Relaxed surfaces of TmCl3I3Cu3 (C2/m)

Miller indices refer to the conventional cell with roughly a = 7.0 Å, b = 12.2 Å, c = 14.0 Å, beta = 99.7°. A slab's termination, or an adsorbate's site, needn't be the most stable one. Unless it was free, the lattice is the bulk crystal's, which may come from another functional.

A (001) slab (6 Cl, 6 Cu, 6 I and 2 Tm atoms), relaxed in r2SCAN with the first 9 atoms held:
20
Lattice="7.0404 0 0 3.5205 6.097 0 0 0 25.5804" pbc="T T F"
Cu 7.037 0.006 10.237
Cu 3.526 2.034 10.255
Cu 7.037 4.061 10.255
I 2.343 0.001 11.507
I 5.868 2.03 11.528
I 9.388 4.069 11.507
Cl 1.517 2.035 15.04
Cl 4.521 4.365 15.04
Cl 8.04 5.801 15.04
I 7.038 0.004 7.654
I 3.523 2.034 7.667
I 7.038 4.063 7.667
Cu 2.342 0.001 8.924
Cu 5.868 2.031 8.942
Cu 9.389 4.07 8.924
Tm 2.345 0.003 16.485
Tm 9.386 4.067 16.485
Cl 3.164 2.035 17.935
Cl 7.216 4.374 17.935
Cl 3.696 5.793 17.934

A (13-2) slab (24 Cl, 24 Cu, 24 I and 8 Tm atoms), relaxed in r2SCAN with the first 34 atoms held:
80
Lattice="12.194 0 0 2.0352 14.9877 0 0 0 27.6124" pbc="T T F"
Cl 2.33 0.899 11.514
Cl 9.864 0.899 11.514
Cu 4.072 9.408 11.91
Cu 8.127 9.424 11.903
Cu 12.196 9.404 11.902
Cl 6.097 1.101 11.989
Tm 4.065 2.755 12.186
Tm 8.13 2.755 12.187
Cl 6.097 4.41 12.384
Cu 2.034 11.094 12.471
Cu 6.103 11.074 12.47
Cu 10.158 11.091 12.463
Cl 2.331 4.612 12.859
Cl 9.865 4.611 12.859
I 2.034 8.715 13.48
I 6.102 8.694 13.484
I 10.161 8.713 13.476
I 2.031 13.182 14.129
I 6.099 13.161 14.132
I 10.166 13.163 14.137
Cl 3.767 2.276 14.753
Cl 8.427 2.277 14.753
Cu 2.03 10.802 15.142
Cu 6.099 10.782 15.141
Cu 10.169 10.785 15.149
Cl 12.195 2.479 15.229
Tm 2.033 4.133 15.426
Tm 10.162 4.133 15.426
Cl 12.194 5.787 15.623
Cu 4.061 12.468 15.702
Cu 8.131 12.472 15.711
Cu 12.201 12.452 15.71
Cl 3.768 5.989 16.098
Cl 8.428 5.99 16.099
Cl 3.226 0.546 7.31
Cl 8.97 0.548 7.31
I 2.038 10.13 7.394
I 10.157 10.125 7.396
I 6.101 10.192 7.419
Cl 12.196 3.205 8.529
Tm 1.949 1.552 9.046
Tm 10.247 1.554 9.046
Cu 4.054 9.938 9.043
Cu 12.195 9.991 9
Cu 8.144 9.941 9.053
Cl 2.035 14.83 9.108
Cu 1.997 8.488 9.306
Cu 6.099 8.503 9.278
Cu 10.2 8.486 9.308
Cl 3.661 3.415 9.708
Cl 8.535 3.417 9.709
I 12.197 7.221 10.235
I 4.066 7.283 10.201
I 8.13 7.286 10.204
I 4.068 11.782 10.873
I 8.13 11.8 10.867
I 12.194 11.778 10.866
I 4.065 10.094 16.739
I 8.133 10.098 16.746
I 12.197 10.076 16.745
I 4.067 14.593 17.411
I 12.197 14.59 17.408
I 8.13 14.655 17.377
Cl 2.437 3.474 17.904
Cl 9.757 3.472 17.903
Cu 2.034 13.373 18.334
Cu 6.136 13.388 18.307
Cu 10.127 13.39 18.304
Cl 6.098 7.046 18.504
Tm 4.149 5.336 18.567
Tm 8.044 5.334 18.566
Cu 4.079 11.937 18.569
Cu 8.132 11.885 18.612
Cu 12.183 11.935 18.56
Cl 6.096 3.683 19.084
I 2.033 11.684 20.193
I 6.095 11.746 20.218
I 10.17 11.751 20.217
Cl 2.872 6.342 20.303
Cl 9.322 6.34 20.302

A (112) slab (18 Cl, 18 Cu, 18 I and 6 Tm atoms), relaxed in r2SCAN with the first 22 atoms held:
60
Lattice="7.0404 0 0 1.1742 19.8164 0 0 0 28.1333" pbc="T T F"
Cl 6.041 4.003 11.894
I 2.347 18.668 11.996
I 4.698 13.065 12.055
Cl 7.387 7.689 12.347
Cu 1.178 16.316 12.479
Tm 1.175 5.223 12.724
Cl 2.52 2.972 12.894
Cu 2.346 13.942 12.949
I 5.872 17.196 13.394
I 1.172 11.608 13.468
Cu 4.699 14.862 13.913
Cl 3.35 6.015 13.968
Tm 4.695 3.764 14.138
Cu 5.867 12.488 14.383
Cl 5.524 1.299 14.515
I 2.347 15.739 14.806
I 4.698 10.136 14.865
Cl 6.87 4.984 14.968
Cu 1.17 13.406 15.324
Cu 2.355 11.02 15.782
Cl 3.695 19.442 16.137
I 5.868 14.29 16.24
I 1.184 17.331 7.392
Cl 4.581 11.366 7.463
Cl 2.776 8.157 7.82
I 1.315 1.734 8.415
Cl 6.291 7.307 8.514
Tm 4.82 9.425 8.84
Cu 1.196 19.448 8.818
I 4.612 16.021 9.162
Cu 6.522 17.763 9.276
Cu 2.217 17.26 9.808
Tm 1.307 8.047 9.946
Cu 3.446 19.735 9.882
Cl 7.018 10.278 9.967
I 4.836 0.28 10.274
Cl 2.081 5.594 10.319
I 1.201 14.615 10.586
Cl 3.399 9.298 10.97
Cu 4.718 17.841 11.065
Cu 5.867 15.461 11.446
I 1.186 8.657 16.448
Cl 3.774 3.421 16.532
Cu 4.738 11.882 16.806
Tm 4.617 0.994 16.961
Cl 7.195 18.636 17.041
Cu 5.813 9.484 17.159
I 2.367 12.784 17.67
I 4.582 7.168 17.773
Cl 6.655 1.903 18.333
Tm 2.262 19.602 18.271
Cu 1.518 10.39 18.393
Cu 6.731 6.756 18.831
Cu 1.953 7.953 18.936
Cu 4.057 9.413 18.966
Cl 3.204 1.039 19.135
I 5.944 11.223 19.095
Cl 2.302 17.882 19.926
I 1.479 5.637 19.983
I 2.342 9.774 20.802

A (201) slab (24 Cl, 24 Cu, 24 I and 8 Tm atoms), relaxed in r2SCAN with the first 34 atoms held:
80
Lattice="12.1945 0 0 -6.0972 14.9894 0 0 0 27.6217" pbc="T T F"
Cl 2.331 0.9 11.519
Cl 9.864 0.9 11.519
Cu 0 9.423 11.901
Cu 4.07 9.41 11.915
Cu 8.124 9.41 11.915
Cl 6.097 1.103 11.993
Tm 4.065 2.757 12.191
Tm 8.13 2.757 12.191
Cl 6.097 4.411 12.389
Cu -2.027 11.093 12.468
Cu 2.027 11.093 12.468
Cu 6.097 11.08 12.482
Cl 2.331 4.614 12.864
Cl 9.864 4.614 12.864
I -2.03 8.716 13.481
I 2.03 8.716 13.481
I 6.097 8.699 13.494
I -2.03 13.166 14.141
I 2.03 13.166 14.141
I 6.097 13.183 14.128
Cl 3.766 2.279 14.758
Cl 8.428 2.279 14.758
Cu 6.097 10.802 15.139
Cl 0 2.481 15.232
Cu -2.027 10.789 15.154
Cu 2.027 10.789 15.154
Tm 2.032 4.135 15.43
Tm 10.162 4.135 15.43
Cl 0 5.79 15.628
Cu -4.07 12.471 15.707
Cu 0 12.458 15.721
Cu 4.07 12.471 15.707
Cl 3.766 5.992 16.103
Cl 8.428 5.992 16.103
Cl 3.221 0.554 7.309
Cl 8.974 0.554 7.308
I -2.03 10.122 7.407
I 2.029 10.123 7.407
I 6.097 10.178 7.421
Cl -0.001 3.207 8.547
Cu -0.001 9.966 9.039
Tm 1.948 1.555 9.052
Tm 10.246 1.554 9.051
Cu 4.053 9.935 9.053
Cu 8.141 9.936 9.053
Cl 6.097 14.836 9.109
Cu -2.007 8.473 9.305
Cu 2.005 8.473 9.304
Cu 6.097 8.491 9.283
Cl 3.664 3.413 9.712
Cl 8.528 3.412 9.712
I -0.001 7.223 10.244
I 4.066 7.273 10.215
I 8.127 7.274 10.216
I -4.063 11.783 10.879
I 0 11.798 10.866
I 4.064 11.782 10.878
I -4.064 10.099 16.744
I 4.063 10.099 16.743
I 0 10.084 16.755
I -4.066 14.608 17.407
I 4.067 14.608 17.405
I 0.001 14.659 17.378
Cl 2.433 3.479 17.909
Cl 9.764 3.48 17.91
Cu -2.005 13.408 18.317
Cu 2.007 13.408 18.317
Cu 6.097 13.39 18.339
Cl 6.097 7.045 18.513
Tm 4.149 5.338 18.57
Tm 8.046 5.338 18.57
Cu -4.053 11.947 18.569
Cu 0.001 11.916 18.583
Cu 4.054 11.945 18.569
Cl 6.098 3.685 19.075
I 6.098 11.703 20.2
I -2.029 11.759 20.215
I 2.03 11.759 20.215
Cl 2.877 6.338 20.313
Cl 9.318 6.338 20.314
